Relaxed crystal structures

NiFeO(PO4) (Pnma), relaxed in r2SCAN+U+rVV10:
{"group": "Pnma", "cell": {"a": 7.179, "b": 6.392, "c": 7.474}, "sites": [["Ni", "4a", 0, 0, 0], ["Fe", "4c", 0.1429, 0.25, 0.2917], ["P", "4c", 0.3702, 0.25, 0.8566], ["O", "4c", 0.0439, 0.25, 0.5278], ["O", "4c", 0.1926, 0.25, 0.9737], ["O", "4c", 0.398, 0.25, 0.3532], ["O", "8d", 0.1337, 0.5567, 0.2342]]}

CuFeO3 (P-1), relaxed in r2SCAN+U+rVV10:
{"group": "P-1", "cell": {"a": 2.902, "b": 4.927, "c": 8.148, "alpha": 65.38, "beta": 97.75, "gamma": 85.66}, "sites": [["Cu", "1b", 0, 0, 0.5], ["Cu", "1c", 0, 0.5, 0], ["Fe", "2i", 0.6123, 0.1857, 0.8055], ["O", "2i", 0.7875, 0.1328, 0.0823], ["O", "2i", 0.063, 0.4622, 0.7848], ["O", "2i", 0.514, 0.1536, 0.5784]]}

Na3Fe5O9 (C2/c), relaxed in r2SCAN+U+rVV10:
{"group": "C2/c", "cell": {"a": 13.372, "b": 12.001, "c": 5.294, "beta": 89.28}, "sites": [["Na", "4e", 0, 0.0947, 0.25], ["Na", "8f", 0.2363, 0.4216, 0.7315], ["Fe", "4e", 0, 0.5657, 0.25], ["Fe", "8f", 0.1163, 0.1776, 0.7181], ["Fe", "8f", 0.1402, 0.339, 0.2174], ["O", "4e", 0, 0.9074, 0.25], ["O", "8f", 0.0834, 0.4488, 0.4301], ["O", "8f", 0.0934, 0.3157, 0.8851], ["O", "8f", 0.1361, 0.2011, 0.3737], ["O", "8f", 0.2298, 0.1071, 0.834]]}

Li4Fe3GaO8 (R-3m), relaxed in r2SCAN+U+rVV10:
{"group": "R-3m", "cell": {"a": 5.877, "c": 14.404}, "sites": [["Li", "3a", 0, 0, 0], ["Li", "9e", 0.5, 0, 0], ["Fe", "9d", 0.5, 0, 0.5], ["Ga", "3b", 0, 0, 0.5], ["O", "6c", 0, 0, 0.2442], ["O", "18h", 0.1643, 0.8357, 0.5764]]}

Li4Fe3GaO8 (P-4m2), relaxed in r2SCAN+U+rVV10:
{"group": "P-4m2", "cell": {"a": 4.037, "c": 8.635}, "sites": [["Ga", "1a", 0, 0, 0], ["Fe", "1c", 0.5, 0.5, 0.5], ["Fe", "2g", 0, 0.5, 0.248], ["Li", "1b", 0.5, 0.5, 0], ["Li", "1d", 0, 0, 0.5], ["Li", "2g", 0, 0.5, 0.7578], ["O", "2e", 0, 0, 0.2265], ["O", "2f", 0.5, 0.5, 0.2661], ["O", "2g", 0, 0.5, 0.0145], ["O", "2g", 0, 0.5, 0.4816]]}
